Relaxed structures: P63/mmc BN(0001) on R-3m NiBr2(0001)

9 cells of BN(0001) on 4 of NiBr2(0001), with [1-210] along [11-20]; the film is strained by −2.9% and −2.9% in the plane and −1.7% along its normal. The learned potential PET-MAD placed the film on the substrate, for up to three pairs of terminations. DFT then relaxed up to 6 Å on each side of the interface, with the rest of the substrate held and the rest of the film rigid, and the same atoms of each slab alone.

The interface (54 B, 24 Br, 54 N and 12 Ni atoms), relaxed in r2SCAN+rVV10:
144
Lattice="7.2858 0 0 -3.6429 6.3097 0 0 0 48" pbc="T T F"
Br 0 0 6.727
Br 3.643 0 6.727
Br -1.821 3.155 6.727
Br 1.821 3.155 6.727
Ni 1.821 1.052 8.146
Ni 5.464 1.052 8.146
Ni 0 4.206 8.146
Ni 3.643 4.206 8.146
Br 0 2.103 9.565
Br 3.643 2.103 9.565
Br -1.821 5.258 9.565
Br 1.821 5.258 9.565
Br 1.821 1.052 12.798
Br 5.464 1.052 12.798
Br 0 4.206 12.798
Br 3.643 4.206 12.798
Ni 0 2.103 14.217
Ni 3.643 2.103 14.217
Ni -1.821 5.258 14.217
Ni 1.821 5.258 14.217
Br 0 0 15.636
Br 3.643 0 15.636
Br -1.821 3.155 15.636
Br 1.821 3.155 15.636
Br 0.002 2.102 18.866
Br 3.641 2.103 18.864
Br -1.821 5.258 18.866
Br 1.821 5.26 18.864
Ni 0.001 0 20.284
Ni 3.642 0.002 20.283
Ni 1.822 3.155 20.283
Ni 5.464 3.153 20.282
Br 5.465 1.049 21.694
Br 1.821 1.052 21.704
Br 0.001 4.208 21.691
Br 3.642 4.207 21.695
N 1.846 5.341 24.949
N -0.581 1.135 25.029
N 4.275 1.133 25.03
B 5.489 1.834 25.015
N -1.796 3.236 25
N 0.633 3.237 25.038
N 3.061 3.236 25.038
B -0.582 3.938 25.016
B 1.847 3.939 25.009
B 4.275 3.937 25.016
N -3.01 5.34 25.025
N -0.582 5.341 25.026
B 0.632 6.041 25.002
B 3.061 6.042 25.001
N 1.847 1.133 25.128
B 0.634 1.835 25.074
B 3.062 1.834 25.073
B -1.796 6.041 25.066
B -0.592 1.151 28.292
B 1.836 1.151 28.298
B 4.265 1.15 28.292
N 0.622 1.853 28.298
N 3.051 1.851 28.299
N 5.479 1.852 28.29
B -1.805 3.254 28.289
B 0.623 3.254 28.291
B 3.052 3.253 28.291
N -0.591 3.954 28.289
N 1.837 3.954 28.289
N 4.266 3.954 28.289
B -3.02 5.357 28.291
B -0.592 5.356 28.292
B 1.837 5.357 28.288
N -1.806 6.058 28.299
N 0.623 6.058 28.29
N 3.052 6.059 28.289
N -0.566 1.177 31.558
N 1.863 1.177 31.558
N 4.292 1.177 31.558
B 0.649 1.878 31.558
B 3.077 1.878 31.558
B 5.506 1.878 31.558
N -1.78 3.28 31.558
N 0.649 3.28 31.558
N 3.077 3.28 31.558
B -0.566 3.981 31.558
B 1.863 3.981 31.558
B 4.292 3.981 31.558
N -2.994 5.383 31.558
N -0.566 5.383 31.558
N 1.863 5.383 31.558
B -1.78 6.084 31.558
B 0.649 6.084 31.558
B 3.077 6.084 31.558
B -0.566 1.177 34.74
B 1.863 1.177 34.74
B 4.292 1.177 34.74
N 0.649 1.878 34.74
N 3.077 1.878 34.74
N 5.506 1.878 34.74
B -1.78 3.28 34.74
B 0.649 3.28 34.74
B 3.077 3.28 34.74
N -0.566 3.981 34.74
N 1.863 3.981 34.74
N 4.292 3.981 34.74
B -2.994 5.383 34.74
B -0.566 5.383 34.74
B 1.863 5.383 34.74
N -1.78 6.084 34.74
N 0.649 6.084 34.74
N 3.077 6.084 34.74
N -0.567 1.169 38
N 1.862 1.169 38
N 4.291 1.169 38
B 0.648 1.871 38.001
B 3.077 1.871 38.001
B 5.505 1.871 38.001
N -1.781 3.272 38
N 0.648 3.272 38
N 3.076 3.272 38
B -0.566 3.974 38.001
B 1.862 3.974 38.001
B 4.291 3.974 38.001
N -2.995 5.376 38
N -0.567 5.376 38
N 1.862 5.376 38
B -1.78 6.077 38.001
B 0.648 6.077 38.001
B 3.077 6.077 38.001
B -0.564 1.19 41.284
B 1.864 1.19 41.284
B 4.293 1.19 41.284
N 0.65 1.891 41.279
N 3.079 1.891 41.279
N 5.507 1.891 41.279
B -1.778 3.293 41.284
B 0.65 3.293 41.284
B 3.079 3.293 41.284
N -0.564 3.994 41.279
N 1.864 3.994 41.279
N 4.293 3.994 41.279
B -2.993 5.396 41.284
B -0.564 5.396 41.284
B 1.864 5.396 41.284
N -1.778 6.097 41.279
N 0.65 6.097 41.279
N 3.079 6.097 41.279

The strained slab of P63/mmc BN(0001) alone (54 B and 54 N atoms), relaxed in r2SCAN+rVV10:
108
Lattice="7.2858 0 0 -3.6429 6.3097 0 0 0 30.24" pbc="T T F"
N -0.554 1.179 6.983
N 1.875 1.179 6.983
N 4.303 1.179 6.983
B 0.66 1.88 6.986
B 3.089 1.88 6.986
B 5.518 1.88 6.986
N -1.768 3.282 6.983
N 0.66 3.282 6.983
N 3.089 3.282 6.983
B -0.554 3.983 6.986
B 1.875 3.983 6.986
B 4.303 3.983 6.986
N -2.982 5.385 6.983
N -0.554 5.385 6.983
N 1.875 5.385 6.983
B -1.768 6.086 6.986
B 0.66 6.086 6.986
B 3.089 6.086 6.986
B -0.567 1.169 10.265
B 1.861 1.168 10.265
B 4.29 1.169 10.265
N 0.647 1.87 10.265
N 3.076 1.869 10.265
N 5.504 1.87 10.265
B -1.781 3.272 10.265
B 0.647 3.272 10.265
B 3.076 3.272 10.265
N -0.567 3.973 10.265
N 1.861 3.973 10.265
N 4.29 3.973 10.265
B -2.996 5.375 10.265
B -0.567 5.375 10.265
B 1.862 5.375 10.265
N -1.781 6.076 10.265
N 0.647 6.076 10.265
N 3.076 6.076 10.265
N -0.553 1.188 13.527
N 1.876 1.188 13.527
N 4.304 1.188 13.527
B 0.661 1.889 13.527
B 3.09 1.889 13.527
B 5.519 1.889 13.527
N -1.767 3.291 13.527
N 0.662 3.291 13.527
N 3.09 3.291 13.527
B -0.553 3.992 13.527
B 1.876 3.992 13.527
B 4.304 3.992 13.527
N -2.981 5.394 13.527
N -0.553 5.394 13.527
N 1.876 5.394 13.527
B -1.767 6.095 13.527
B 0.661 6.095 13.527
B 3.09 6.095 13.527
B -0.553 1.188 16.709
B 1.876 1.188 16.709
B 4.304 1.188 16.709
N 0.661 1.889 16.709
N 3.09 1.889 16.709
N 5.519 1.889 16.709
B -1.767 3.291 16.709
B 0.662 3.291 16.709
B 3.09 3.291 16.709
N -0.553 3.992 16.709
N 1.876 3.992 16.709
N 4.304 3.992 16.709
B -2.981 5.394 16.709
B -0.553 5.394 16.709
B 1.876 5.394 16.709
N -1.767 6.095 16.709
N 0.661 6.095 16.709
N 3.09 6.095 16.709
N -0.554 1.181 19.969
N 1.875 1.181 19.969
N 4.303 1.181 19.969
B 0.661 1.882 19.97
B 3.09 1.882 19.97
B 5.518 1.882 19.97
N -1.768 3.284 19.969
N 0.661 3.284 19.969
N 3.089 3.284 19.969
B -0.553 3.985 19.97
B 1.875 3.985 19.97
B 4.304 3.985 19.97
N -2.982 5.387 19.969
N -0.554 5.387 19.969
N 1.875 5.387 19.969
B -1.768 6.088 19.97
B 0.661 6.088 19.97
B 3.09 6.088 19.97
N 0.663 1.902 23.248
N 3.092 1.902 23.248
N 5.52 1.902 23.248
N -0.551 4.005 23.248
N 1.877 4.005 23.248
N 4.306 4.005 23.248
N -1.766 6.109 23.248
N 0.663 6.109 23.248
N 3.092 6.109 23.248
B -0.551 1.201 23.253
B 1.877 1.201 23.253
B 4.306 1.201 23.253
B -1.766 3.304 23.253
B 0.663 3.304 23.253
B 3.092 3.304 23.253
B -2.98 5.407 23.253
B -0.551 5.407 23.253
B 1.877 5.407 23.253
